Relaxed structures from a DFT study of interstitial C at the coincidence interface of tetragonal MoSi2(110) with bcc Ta(110)

They can include metastable forms and reference structures, such as a clean host or a free molecule. Learned potentials proposed many of the starting structures, and made any amorphous part.

A periodic cell (CMo36Si72Ta56), relaxed in r2SCAN with the first 32 atoms held:
165
Lattice="-4.5389 7.8367 0 -9.0132 -7.8367 0 0 0 23.0665" pbc="T T T"
Ta -7.262 -4.161 19.727
Ta -6.916 -1.426 19.727
Ta -9.531 -0.243 19.727
Ta -9.186 2.493 19.727
Ta -10.165 -5.786 19.816
Ta -9.807 -2.971 19.803
Ta -4.37 -2.616 19.803
Ta -12.435 -1.868 19.816
Ta -1.448 -0.834 19.837
Ta -4.012 0.199 19.816
Ta -12.077 0.948 19.803
Ta -6.64 1.302 19.803
Ta -3.717 3.084 19.837
Ta -6.282 4.118 19.816
Si -9.293 -4.247 22.044
Si -4.885 -1.34 22.044
Si -11.562 -0.328 22.044
Si -7.155 2.578 22.044
Si -7.066 -5.446 22.104
Si -4.842 -4.059 22.104
Mo -7.089 -2.794 22.148
Si -9.336 -1.528 22.104
Si -7.111 -0.141 22.104
Si -2.608 -0.109 22.122
Mo -9.358 1.125 22.148
Si -2.557 2.359 22.122
Si -4.878 3.809 22.122
Si -4.826 6.277 22.122
Mo -9.31 -6.772 22.207
Mo -11.579 -2.854 22.207
Mo -4.868 1.185 22.207
Mo -7.137 5.104 22.207
Si -8.208 -6.083 1.318
Mo -10.463 -4.774 1.324
Mo -5.958 -4.757 1.292
Si -8.211 -3.469 1.293
Si -10.477 -2.164 1.317
Si -5.975 -2.127 1.294
Mo -12.732 -0.856 1.324
Mo -8.228 -0.839 1.291
Mo -3.723 -0.821 1.323
Si -10.48 0.45 1.293
Si -5.978 0.487 1.316
Si -1.454 0.469 1.328
Si -8.245 1.791 1.294
Si -3.718 1.772 1.329
Mo -5.993 3.097 1.323
Si -8.248 4.405 1.316
Si -3.724 4.388 1.328
Si -5.987 5.69 1.329
Mo -9.34 -6.721 3.584
Si -7.075 -5.407 3.573
Si -9.357 -4.115 3.573
Si -4.85 -4.116 3.572
Mo -11.609 -2.803 3.582
Mo -7.097 -2.802 3.572
Si -9.344 -1.488 3.571
Si -4.835 -1.49 3.573
Si -11.627 -0.195 3.575
Si -7.119 -0.197 3.571
Si -2.598 -0.197 3.577
Mo -9.367 1.116 3.572
Mo -4.853 1.117 3.581
Si -7.106 2.428 3.571
Si -2.58 2.429 3.575
Si -4.869 3.722 3.575
Mo -7.123 5.035 3.581
Si -4.85 6.348 3.578
Si -8.228 -6.078 5.845
Mo -10.478 -4.767 5.833
Mo -5.967 -4.766 5.843
Si -8.213 -3.452 5.84
Si -10.496 -2.159 5.837
Si -5.988 -2.16 5.84
Mo -12.748 -0.847 5.839
Mo -8.237 -0.845 5.84
Mo -3.721 -0.847 5.833
Si -10.485 0.466 5.843
Si -5.974 0.465 5.837
Si -1.448 0.466 5.84
Si -8.259 1.758 5.838
Si -3.736 1.758 5.835
Mo -5.994 3.074 5.83
Si -8.245 4.384 5.835
Si -3.718 4.385 5.833
Si -6.006 5.679 5.839
Mo -9.336 -6.75 8.104
Si -7.092 -5.438 8.121
Si -9.356 -4.136 8.095
Si -4.854 -4.094 8.118
Mo -11.607 -2.829 8.09
Mo -7.106 -2.806 8.116
Si -9.354 -1.519 8.108
Si -4.858 -1.482 8.093
Si -11.629 -0.22 8.116
Si -7.12 -0.179 8.113
Si -2.589 -0.195 8.091
Mo -9.379 1.112 8.124
Mo -4.866 1.124 8.081
Si -7.129 2.429 8.088
Si -2.596 2.411 8.084
Si -4.866 3.715 8.07
Mo -7.138 5.045 8.092
Si -4.86 6.331 8.096
Mo -10.477 -4.817 10.277
Mo -5.979 -4.747 10.326
Mo -12.729 -0.95 10.324
Mo -8.232 -0.846 10.32
Mo -3.751 -0.789 10.268
Mo -6.019 3.099 10.25
Si -3.718 4.261 10.311
Si -6.064 5.736 10.327
Si -8.238 -3.496 10.363
Si -10.422 -2.295 10.397
Si -6.009 -2.111 10.389
Si -1.419 0.371 10.409
Si -10.486 0.453 10.361
Si -6.036 0.583 10.42
Si -8.266 1.809 10.388
Si -3.757 1.815 10.356
Si -8.311 4.516 10.438
Si -8.183 -6.231 10.464
Ta -10.609 -0.882 12.627
Ta -5.073 4.877 12.581
Ta -8.988 -7.714 12.709
Ta -8.657 -4.902 12.674
Ta -11.32 -3.713 12.659
Ta -8.229 -2.221 12.742
C -12.447 -1.748 12.723
Ta -2.929 -1.712 12.672
Ta -5.468 -0.654 12.697
Ta -2.579 1.157 12.655
Ta -10.618 1.79 12.744
Ta -5.169 2.09 12.666
Ta -7.757 3.274 12.691
Ta -5.719 -3.379 12.777
Ta -7.982 0.551 12.763
Ta -10.15 -5.832 15.04
Ta -12.419 -1.913 14.986
Ta -7.247 -4.177 15.102
Ta -9.819 -3.028 15.091
Ta -4.321 -2.513 15.134
Ta -6.876 -1.386 15.128
Ta -1.454 -0.811 15.087
Ta -9.463 -0.24 15.142
Ta -3.991 0.302 15.078
Ta -12.074 0.896 15.102
Ta -6.59 1.394 15.131
Ta -9.165 2.541 15.125
Ta -3.717 3.107 15.078
Ta -6.303 4.193 15.101
Ta -9.016 -7.812 17.423
Ta -8.714 -5.011 17.389
Ta -11.294 -3.879 17.419
Ta -5.775 -3.348 17.415
Ta -8.39 -2.231 17.407
Ta -2.865 -1.668 17.436
Ta -10.973 -1.09 17.392
Ta -5.449 -0.56 17.406
Ta -8.037 0.571 17.417
Ta -2.562 1.15 17.403
Ta -10.66 1.694 17.406
Ta -5.136 2.245 17.435
Ta -7.727 3.359 17.408
Ta -4.842 5.057 17.403

A periodic cell (CMo36Si72Ta56), relaxed in r2SCAN with the first 32 atoms held:
165
Lattice="-4.5389 7.8367 0 -9.0132 -7.8367 0 0 0 23.0665" pbc="T T T"
Ta -7.262 -4.161 19.727
Ta -6.916 -1.426 19.727
Ta -9.531 -0.243 19.727
Ta -9.186 2.493 19.727
Ta -10.165 -5.786 19.816
Ta -9.807 -2.971 19.803
Ta -4.37 -2.616 19.803
Ta -12.435 -1.868 19.816
Ta -1.448 -0.834 19.837
Ta -4.012 0.199 19.816
Ta -12.077 0.948 19.803
Ta -6.64 1.302 19.803
Ta -3.717 3.084 19.837
Ta -6.282 4.118 19.816
Si -9.293 -4.247 22.044
Si -4.885 -1.34 22.044
Si -11.562 -0.328 22.044
Si -7.155 2.578 22.044
Si -7.066 -5.446 22.104
Si -4.842 -4.059 22.104
Mo -7.089 -2.794 22.148
Si -9.336 -1.528 22.104
Si -7.111 -0.141 22.104
Si -2.608 -0.109 22.122
Mo -9.358 1.125 22.148
Si -2.557 2.359 22.122
Si -4.878 3.809 22.122
Si -4.826 6.277 22.122
Mo -9.31 -6.772 22.207
Mo -11.579 -2.854 22.207
Mo -4.868 1.185 22.207
Mo -7.137 5.104 22.207
Si -8.214 -6.078 1.316
Mo -10.469 -4.771 1.32
Mo -5.964 -4.754 1.29
Si -8.216 -3.465 1.291
Si -10.483 -2.161 1.315
Si -5.982 -2.123 1.293
Mo -12.739 -0.852 1.32
Mo -8.234 -0.835 1.289
Mo -3.73 -0.818 1.32
Si -10.486 0.453 1.291
Si -5.985 0.49 1.313
Si -1.462 0.473 1.326
Si -8.251 1.795 1.293
Si -3.725 1.775 1.327
Mo -6 3.1 1.32
Si -8.255 4.409 1.315
Si -3.731 4.391 1.324
Si -5.994 5.693 1.328
Mo -9.352 -6.714 3.577
Si -7.086 -5.399 3.568
Si -9.369 -4.107 3.568
Si -4.862 -4.109 3.57
Mo -11.622 -2.796 3.573
Mo -7.108 -2.794 3.568
Si -9.355 -1.481 3.565
Si -4.848 -1.483 3.571
Si -11.639 -0.188 3.568
Si -7.129 -0.19 3.568
Si -2.612 -0.191 3.574
Mo -9.378 1.124 3.568
Mo -4.866 1.123 3.577
Si -7.118 2.435 3.569
Si -2.594 2.435 3.569
Si -4.882 3.727 3.57
Mo -7.136 5.042 3.578
Si -4.864 6.355 3.57
Si -8.243 -6.068 5.835
Mo -10.497 -4.756 5.82
Mo -5.983 -4.753 5.837
Si -8.229 -3.441 5.834
Si -10.514 -2.148 5.824
Si -6.005 -2.149 5.838
Mo -12.765 -0.839 5.822
Mo -8.252 -0.835 5.833
Mo -3.74 -0.837 5.831
Si -10.501 0.48 5.832
Si -5.992 0.475 5.838
Si -1.468 0.475 5.832
Si -8.275 1.769 5.838
Si -3.756 1.766 5.832
Mo -6.011 3.081 5.826
Si -8.262 4.394 5.838
Si -3.74 4.391 5.818
Si -6.027 5.686 5.832
Mo -9.356 -6.738 8.077
Si -7.111 -5.422 8.12
Si -9.375 -4.128 8.07
Si -4.879 -4.081 8.12
Mo -11.638 -2.813 8.064
Mo -7.129 -2.792 8.118
Si -9.384 -1.499 8.083
Si -4.88 -1.469 8.1
Si -11.646 -0.193 8.085
Si -7.141 -0.164 8.116
Si -2.615 -0.187 8.088
Mo -9.399 1.135 8.113
Mo -4.892 1.134 8.088
Si -7.148 2.449 8.095
Si -2.623 2.417 8.074
Si -4.89 3.724 8.073
Mo -7.162 5.055 8.091
Si -4.892 6.346 8.067
Mo -10.502 -4.819 10.227
Mo -6.007 -4.744 10.335
Si -8.292 -3.454 10.341
Si -10.511 -2.285 10.317
Mo -12.763 -0.887 10.258
Mo -8.289 -0.825 10.293
Mo -3.769 -0.785 10.282
Mo -6.044 3.13 10.273
Si -3.756 4.33 10.312
Si -6.045 5.757 10.336
Si -8.205 -6.189 10.445
Si -6.053 -2.088 10.427
Si -10.532 0.439 10.375
Si -1.442 0.386 10.362
Si -6.048 0.602 10.441
Si -8.306 1.824 10.373
Si -3.769 1.846 10.371
Si -8.326 4.522 10.439
Ta -2.579 1.072 12.647
Ta -2.476 3.838 12.61
Ta -4.867 5.079 12.631
Ta -8.976 -7.749 12.656
Ta -8.656 -4.841 12.663
Ta -7.967 -2.083 12.72
Ta -2.832 -1.745 12.678
Ta -10.785 -1.091 12.653
Ta -5.405 -0.618 12.726
Ta -7.974 0.587 12.748
Ta -10.608 1.713 12.746
Ta -5.134 2.181 12.688
Ta -7.7 3.276 12.696
Ta -5.589 -3.41 12.772
C -9.767 -2.976 12.981
Ta -10.131 -5.876 15.051
Ta -7.196 -4.187 15.099
Ta -9.812 -3.065 15.097
Ta -4.27 -2.52 15.134
Ta -12.402 -1.936 15.058
Ta -1.393 -0.829 15.091
Ta -9.459 -0.252 15.099
Ta -3.977 0.28 15.094
Ta -12.062 0.861 15.08
Ta -6.566 1.407 15.126
Ta -9.151 2.521 15.11
Ta -3.703 3.074 15.127
Ta -6.25 4.201 15.088
Ta -6.827 -1.366 15.175
Ta -8.995 -7.812 17.42
Ta -8.696 -5.008 17.396
Ta -5.762 -3.356 17.417
Ta -8.363 -2.223 17.426
Ta -2.848 -1.683 17.444
Ta -10.953 -1.101 17.392
Ta -5.434 -0.561 17.418
Ta -8.037 0.575 17.409
Ta -2.556 1.122 17.408
Ta -10.657 1.686 17.393
Ta -5.133 2.239 17.446
Ta -7.718 3.358 17.408
Ta -4.825 5.052 17.411
Ta -11.287 -3.904 17.456

A periodic cell (CMo36Si72Ta56), relaxed in r2SCAN with the first 32 atoms held:
165
Lattice="-4.5389 7.8367 0 -9.0132 -7.8367 0 0 0 23.0665" pbc="T T T"
Ta -7.262 -4.161 19.727
Ta -6.916 -1.426 19.727
Ta -9.531 -0.243 19.727
Ta -9.186 2.493 19.727
Ta -10.165 -5.786 19.816
Ta -9.807 -2.971 19.803
Ta -4.37 -2.616 19.803
Ta -12.435 -1.868 19.816
Ta -1.448 -0.834 19.837
Ta -4.012 0.199 19.816
Ta -12.077 0.948 19.803
Ta -6.64 1.302 19.803
Ta -3.717 3.084 19.837
Ta -6.282 4.118 19.816
Si -9.293 -4.247 22.044
Si -4.885 -1.34 22.044
Si -11.562 -0.328 22.044
Si -7.155 2.578 22.044
Si -7.066 -5.446 22.104
Si -4.842 -4.059 22.104
Mo -7.089 -2.794 22.148
Si -9.336 -1.528 22.104
Si -7.111 -0.141 22.104
Si -2.608 -0.109 22.122
Mo -9.358 1.125 22.148
Si -2.557 2.359 22.122
Si -4.878 3.809 22.122
Si -4.826 6.277 22.122
Mo -9.31 -6.772 22.207
Mo -11.579 -2.854 22.207
Mo -4.868 1.185 22.207
Mo -7.137 5.104 22.207
Si -8.203 -6.078 1.316
Mo -10.459 -4.77 1.321
Mo -5.954 -4.753 1.29
Si -8.207 -3.465 1.292
Si -10.473 -2.159 1.315
Si -5.971 -2.123 1.292
Mo -12.728 -0.851 1.321
Mo -8.224 -0.834 1.288
Mo -3.719 -0.818 1.321
Si -10.476 0.454 1.292
Si -5.975 0.491 1.315
Si -1.451 0.474 1.327
Si -8.241 1.796 1.292
Si -3.714 1.776 1.327
Mo -5.989 3.101 1.321
Si -8.244 4.409 1.316
Si -3.721 4.392 1.327
Si -5.983 5.694 1.327
Mo -9.332 -6.712 3.578
Si -7.067 -5.398 3.569
Si -9.349 -4.106 3.569
Si -4.842 -4.107 3.569
Mo -11.602 -2.794 3.576
Mo -7.089 -2.794 3.567
Si -9.337 -1.48 3.567
Si -4.828 -1.482 3.57
Si -11.619 -0.187 3.57
Si -7.111 -0.189 3.567
Si -2.592 -0.188 3.573
Mo -9.359 1.125 3.567
Mo -4.846 1.125 3.576
Si -7.098 2.437 3.569
Si -2.573 2.438 3.572
Si -4.861 3.73 3.572
Mo -7.115 5.044 3.578
Si -4.843 6.356 3.573
Si -8.215 -6.065 5.836
Mo -10.467 -4.753 5.825
Mo -5.954 -4.753 5.836
Si -8.202 -3.44 5.834
Si -10.484 -2.147 5.829
Si -5.977 -2.149 5.836
Mo -12.736 -0.835 5.826
Mo -8.224 -0.834 5.833
Mo -3.712 -0.833 5.826
Si -10.471 0.48 5.836
Si -5.963 0.478 5.829
Si -1.438 0.477 5.834
Si -8.245 1.771 5.835
Si -3.725 1.771 5.829
Mo -5.98 3.084 5.825
Si -8.232 4.396 5.836
Si -3.709 4.397 5.829
Si -5.997 5.691 5.834
Mo -9.322 -6.734 8.084
Si -7.073 -5.422 8.113
Si -9.335 -4.12 8.095
Si -4.836 -4.083 8.114
Mo -11.596 -2.808 8.08
Mo -7.09 -2.793 8.112
Si -9.34 -1.504 8.102
Si -4.839 -1.469 8.086
Si -11.609 -0.199 8.086
Si -7.108 -0.165 8.102
Si -2.576 -0.182 8.084
Mo -9.359 1.124 8.112
Mo -4.852 1.139 8.08
Si -2.58 2.425 8.069
Si -7.112 2.452 8.095
Si -4.854 3.743 8.069
Mo -7.126 5.065 8.084
Si -4.858 6.35 8.084
Mo -10.453 -4.809 10.249
Mo -5.995 3.141 10.249
Mo -5.955 -4.752 10.325
Mo -12.719 -0.884 10.269
Mo -8.224 -0.834 10.316
Mo -3.73 -0.784 10.269
Si -3.772 1.842 10.322
Si -3.663 4.327 10.322
Si -8.166 -6.204 10.425
Si -8.213 -3.484 10.386
Si -10.418 -2.25 10.392
Si -5.976 -2.115 10.362
Si -10.472 0.445 10.363
Si -1.429 0.402 10.374
Si -6.03 0.581 10.391
Si -8.235 1.814 10.386
Si -8.282 4.536 10.425
Si -6.005 5.766 10.375
Ta -11.042 -3.683 12.647
Ta -2.621 1.213 12.638
Ta -5.405 2.014 12.647
Ta -4.814 4.953 12.637
Ta -9.02 -7.759 12.664
Ta -8.605 -4.946 12.685
Ta -2.889 -1.747 12.664
Ta -10.915 -0.958 12.666
Ta -5.531 -0.712 12.665
Ta -7.842 3.276 12.685
Ta -5.792 -3.386 12.752
Ta -8.367 -2.195 12.764
Ta -8.079 0.525 12.765
Ta -10.653 1.717 12.752
C -3.717 3.084 12.976
Ta -10.133 -5.861 15.067
Ta -7.245 -4.188 15.12
Ta -4.335 -2.519 15.106
Ta -12.419 -1.93 15.071
Ta -6.92 -1.403 15.115
Ta -1.447 -0.835 15.072
Ta -9.527 -0.265 15.115
Ta -4.028 0.261 15.07
Ta -12.112 0.85 15.106
Ta -9.202 2.52 15.12
Ta -3.717 3.084 15.093
Ta -6.315 4.192 15.068
Ta -9.802 -3.047 15.152
Ta -6.645 1.379 15.152
Ta -8.707 -5.026 17.402
Ta -5.779 -3.353 17.41
Ta -8.386 -2.232 17.414
Ta -2.873 -1.678 17.423
Ta -10.982 -1.098 17.399
Ta -5.465 -0.571 17.399
Ta -0.022 0.009 17.423
Ta -8.061 0.565 17.415
Ta -2.584 1.129 17.41
Ta -10.669 1.685 17.411
Ta -7.74 3.358 17.402
Ta -4.85 5.039 17.41
Ta -11.284 -3.897 17.458
Ta -5.163 2.229 17.458

A periodic cell (CMo36Si72Ta56), relaxed in r2SCAN with the first 32 atoms held:
165
Lattice="-4.5389 7.8367 0 -9.0132 -7.8367 0 0 0 23.0665" pbc="T T T"
Ta -7.262 -4.161 19.727
Ta -6.916 -1.426 19.727
Ta -9.531 -0.243 19.727
Ta -9.186 2.493 19.727
Ta -10.165 -5.786 19.816
Ta -9.807 -2.971 19.803
Ta -4.37 -2.616 19.803
Ta -12.435 -1.868 19.816
Ta -1.448 -0.834 19.837
Ta -4.012 0.199 19.816
Ta -12.077 0.948 19.803
Ta -6.64 1.302 19.803
Ta -3.717 3.084 19.837
Ta -6.282 4.118 19.816
Si -9.293 -4.247 22.044
Si -4.885 -1.34 22.044
Si -11.562 -0.328 22.044
Si -7.155 2.578 22.044
Si -7.066 -5.446 22.104
Si -4.842 -4.059 22.104
Mo -7.089 -2.794 22.148
Si -9.336 -1.528 22.104
Si -7.111 -0.141 22.104
Si -2.608 -0.109 22.122
Mo -9.358 1.125 22.148
Si -2.557 2.359 22.122
Si -4.878 3.809 22.122
Si -4.826 6.277 22.122
Mo -9.31 -6.772 22.207
Mo -11.579 -2.854 22.207
Mo -4.868 1.185 22.207
Mo -7.137 5.104 22.207
Si -8.23 -6.087 1.318
Mo -10.487 -4.78 1.323
Mo -5.98 -4.762 1.292
Si -8.233 -3.473 1.29
Si -10.5 -2.169 1.319
Si -5.998 -2.131 1.296
Mo -12.756 -0.861 1.323
Mo -8.25 -0.843 1.292
Mo -3.748 -0.827 1.324
Si -10.502 0.445 1.289
Si -6.001 0.483 1.314
Si -1.479 0.464 1.325
Si -8.266 1.787 1.295
Si -3.742 1.766 1.331
Mo -6.017 3.092 1.323
Si -8.27 4.402 1.313
Si -3.748 4.382 1.325
Si -6.012 5.685 1.33
Mo -9.385 -6.73 3.579
Si -7.118 -5.414 3.565
Si -9.402 -4.122 3.572
Si -4.891 -4.122 3.571
Mo -11.654 -2.812 3.579
Mo -7.14 -2.809 3.572
Si -9.387 -1.497 3.568
Si -4.879 -1.498 3.575
Si -11.671 -0.205 3.569
Si -7.16 -0.205 3.573
Si -2.646 -0.207 3.579
Mo -9.408 1.109 3.571
Mo -4.898 1.107 3.584
Si -7.147 2.421 3.575
Si -2.626 2.419 3.573
Si -4.914 3.711 3.579
Mo -7.167 5.025 3.583
Si -4.897 6.337 3.569
Si -8.293 -6.089 5.83
Mo -10.546 -4.779 5.827
Mo -6.03 -4.773 5.836
Si -8.277 -3.462 5.835
Si -10.561 -2.174 5.834
Si -6.051 -2.17 5.845
Mo -12.816 -0.866 5.821
Mo -8.297 -0.858 5.84
Mo -3.788 -0.861 5.843
Si -10.545 0.457 5.826
Si -6.037 0.452 5.849
Si -1.519 0.451 5.83
Si -8.317 1.75 5.838
Si -3.806 1.742 5.842
Mo -6.055 3.057 5.844
Si -8.306 4.372 5.845
Si -3.789 4.365 5.829
Si -6.075 5.66 5.839
Si -11.717 -0.229 8.05
Mo -9.426 -6.762 8.068
Si -7.18 -5.441 8.089
Si -9.435 -4.144 8.083
Si -4.942 -4.113 8.112
Mo -11.694 -2.849 8.079
Mo -7.197 -2.805 8.12
Si -9.443 -1.521 8.097
Si -4.946 -1.504 8.119
Si -7.22 -0.2 8.135
Si -2.671 -0.229 8.101
Mo -9.464 1.109 8.099
Mo -4.954 1.095 8.123
Si -7.212 2.418 8.12
Si -2.678 2.389 8.077
Si -4.943 3.687 8.12
Mo -7.217 5.01 8.117
Si -4.957 6.307 8.067
Mo -12.837 -0.923 10.22
Mo -10.548 -4.855 10.251
Mo -6.107 -4.775 10.296
Si -10.569 -2.327 10.334
Mo -3.824 -0.855 10.306
Mo -8.421 -0.816 10.348
Si -10.689 0.448 10.252
Mo -6.111 3.06 10.34
Si -8.292 -6.213 10.387
Si -8.368 -3.464 10.386
Si -1.503 0.327 10.377
Si -6.077 0.489 10.402
Si -3.802 1.757 10.361
Si -8.445 1.859 10.423
Si -3.769 4.252 10.417
Si -8.392 4.436 10.42
Si -6.081 5.672 10.368
Si -6.188 -2.096 10.475
Ta -11.067 -1.111 12.572
Ta -8.991 -7.672 12.653
Ta -8.516 -4.921 12.651
Ta -11.194 -3.846 12.663
Ta -5.537 -3.369 12.723
Ta -8.116 -2.165 12.732
Ta -2.739 -1.602 12.734
C -9.191 -0.295 12.722
Ta -7.491 0.813 12.662
Ta -2.496 1.205 12.664
Ta -10.332 1.634 12.664
Ta -4.967 2.309 12.747
Ta -4.776 5.142 12.674
Ta -5.232 -0.607 12.751
Ta -7.524 3.492 12.774
Ta -7.125 -4.178 15.039
Ta -9.387 -0.253 14.976
Ta -10.022 -5.811 15.066
Ta -9.727 -3.048 15.065
Ta -4.23 -2.495 15.123
Ta -12.333 -1.906 15.082
Ta -6.773 -1.363 15.11
Ta -1.348 -0.769 15.135
Ta -3.895 0.331 15.13
Ta -11.985 0.875 15.057
Ta -9.05 2.548 15.093
Ta -3.6 3.137 15.132
Ta -6.16 4.274 15.138
Ta -6.445 1.466 15.173
Ta -8.627 -4.992 17.376
Ta -11.222 -3.877 17.428
Ta -5.736 -3.341 17.396
Ta -8.34 -2.206 17.381
Ta -10.916 -1.077 17.376
Ta -5.417 -0.551 17.411
Ta -13.496 0.046 17.431
Ta -8.002 0.581 17.399
Ta -2.509 1.151 17.426
Ta -10.598 1.696 17.376
Ta -7.69 3.372 17.412
Ta -4.784 5.075 17.424
Ta -2.827 -1.657 17.457
Ta -5.083 2.26 17.467

A periodic cell (CMo36Si72Ta56), relaxed in r2SCAN with the first 32 atoms held:
165
Lattice="-4.5389 7.8367 0 -9.0132 -7.8367 0 0 0 23.0665" pbc="T T T"
Ta -7.262 -4.161 19.727
Ta -6.916 -1.426 19.727
Ta -9.531 -0.243 19.727
Ta -9.186 2.493 19.727
Ta -10.165 -5.786 19.816
Ta -9.807 -2.971 19.803
Ta -4.37 -2.616 19.803
Ta -12.435 -1.868 19.816
Ta -1.448 -0.834 19.837
Ta -4.012 0.199 19.816
Ta -12.077 0.948 19.803
Ta -6.64 1.302 19.803
Ta -3.717 3.084 19.837
Ta -6.282 4.118 19.816
Si -9.293 -4.247 22.044
Si -4.885 -1.34 22.044
Si -11.562 -0.328 22.044
Si -7.155 2.578 22.044
Si -7.066 -5.446 22.104
Si -4.842 -4.059 22.104
Mo -7.089 -2.794 22.148
Si -9.336 -1.528 22.104
Si -7.111 -0.141 22.104
Si -2.608 -0.109 22.122
Mo -9.358 1.125 22.148
Si -2.557 2.359 22.122
Si -4.878 3.809 22.122
Si -4.826 6.277 22.122
Mo -9.31 -6.772 22.207
Mo -11.579 -2.854 22.207
Mo -4.868 1.185 22.207
Mo -7.137 5.104 22.207
Si -8.197 -6.075 1.315
Mo -10.452 -4.766 1.322
Mo -5.948 -4.749 1.291
Si -8.2 -3.461 1.293
Si -10.466 -2.157 1.314
Si -5.965 -2.119 1.292
Mo -12.721 -0.848 1.32
Mo -8.217 -0.831 1.291
Mo -3.712 -0.813 1.322
Si -10.47 0.457 1.292
Si -5.967 0.495 1.316
Si -1.444 0.478 1.328
Si -8.234 1.799 1.29
Si -3.706 1.78 1.327
Mo -5.981 3.105 1.321
Si -8.237 4.413 1.315
Si -3.713 4.395 1.328
Si -5.977 5.698 1.325
Mo -9.318 -6.706 3.578
Si -7.055 -5.392 3.57
Si -9.337 -4.1 3.572
Si -4.829 -4.101 3.568
Mo -11.588 -2.787 3.578
Mo -7.076 -2.788 3.57
Si -9.324 -1.475 3.568
Si -4.815 -1.475 3.57
Si -11.606 -0.181 3.57
Si -7.097 -0.183 3.567
Si -2.578 -0.181 3.572
Mo -9.345 1.131 3.568
Mo -4.831 1.132 3.577
Si -7.084 2.443 3.569
Si -2.558 2.445 3.576
Si -4.847 3.737 3.572
Mo -7.102 5.05 3.576
Si -4.83 6.362 3.57
Si -8.197 -6.055 5.839
Mo -10.445 -4.745 5.832
Mo -5.937 -4.744 5.839
Si -8.185 -3.431 5.84
Si -10.464 -2.141 5.836
Si -5.959 -2.14 5.836
Mo -12.719 -0.825 5.825
Mo -8.204 -0.826 5.834
Mo -3.691 -0.824 5.825
Si -10.449 0.489 5.832
Si -5.941 0.488 5.832
Si -1.418 0.49 5.835
Si -8.225 1.781 5.831
Si -3.704 1.782 5.833
Mo -5.96 3.094 5.824
Si -8.213 4.405 5.834
Si -3.687 4.405 5.835
Si -5.975 5.698 5.827
Mo -9.301 -6.713 8.098
Si -7.049 -5.411 8.12
Si -9.312 -4.106 8.115
Si -4.808 -4.074 8.107
Mo -11.57 -2.803 8.082
Mo -7.065 -2.787 8.119
Si -9.313 -1.49 8.118
Si -4.814 -1.455 8.083
Si -11.593 -0.206 8.06
Si -7.07 -0.151 8.095
Si -2.555 -0.169 8.07
Mo -9.327 1.138 8.108
Mo -4.824 1.157 8.079
Si -2.561 2.45 8.095
Si -7.078 2.463 8.086
Si -4.824 3.75 8.077
Mo -7.098 5.075 8.078
Si -4.836 6.36 8.082
Mo -10.407 -4.785 10.299
Mo -5.915 -4.754 10.324
Si -5.917 -2.093 10.345
Mo -12.701 -0.884 10.261
Mo -8.16 -0.8 10.296
Mo -3.704 -0.755 10.252
Si -10.485 0.397 10.281
Si -1.418 0.429 10.337
Mo -5.967 3.16 10.258
Si -8.134 -3.458 10.423
Si -10.464 -2.247 10.45
Si -5.994 0.636 10.436
Si -8.18 1.85 10.365
Si -3.727 1.875 10.371
Si -3.689 4.347 10.358
Si -8.259 4.554 10.403
Si -6.009 5.792 10.373
Si -8.134 -6.201 10.46
C -9.579 -0.201 11.893
Ta -5.5 -0.681 12.648
Ta -2.604 1.097 12.645
Ta -8.707 -4.94 12.701
Ta -5.913 -3.39 12.719
Ta -8.6 -2.153 12.725
Ta -2.931 -1.769 12.666
Ta -0.093 0.075 12.668
Ta -10.65 1.632 12.729
Ta -5.171 2.153 12.669
Ta -7.834 3.301 12.662
Ta -2.362 3.909 12.692
Ta -4.91 5.014 12.651
Ta -11.215 -1.156 12.878
Ta -7.925 0.617 12.86
Ta -7.296 -4.208 15.058
Ta -9.887 -3.078 15.09
Ta -4.389 -2.539 15.09
Ta -6.959 -1.406 15.061
Ta -1.496 -0.844 15.103
Ta -4.038 0.251 15.063
Ta -12.142 0.841 15.103
Ta -1.169 1.958 15.071
Ta -9.218 2.515 15.072
Ta -3.755 3.046 15.101
Ta -6.327 4.191 15.063
Ta -3.499 5.844 15.144
Ta -9.562 -0.276 15.197
Ta -6.594 1.403 15.158
Ta -8.715 -5.025 17.376
Ta -5.809 -3.361 17.383
Ta -8.418 -2.241 17.398
Ta -2.907 -1.688 17.435
Ta -11.002 -1.11 17.426
Ta -5.485 -0.586 17.39
Ta -0.034 0.017 17.441
Ta -8.06 0.557 17.424
Ta -2.597 1.112 17.412
Ta -10.676 1.674 17.404
Ta -5.162 2.222 17.437
Ta -7.763 3.348 17.386
Ta -2.297 3.92 17.435
Ta -4.883 5.035 17.416
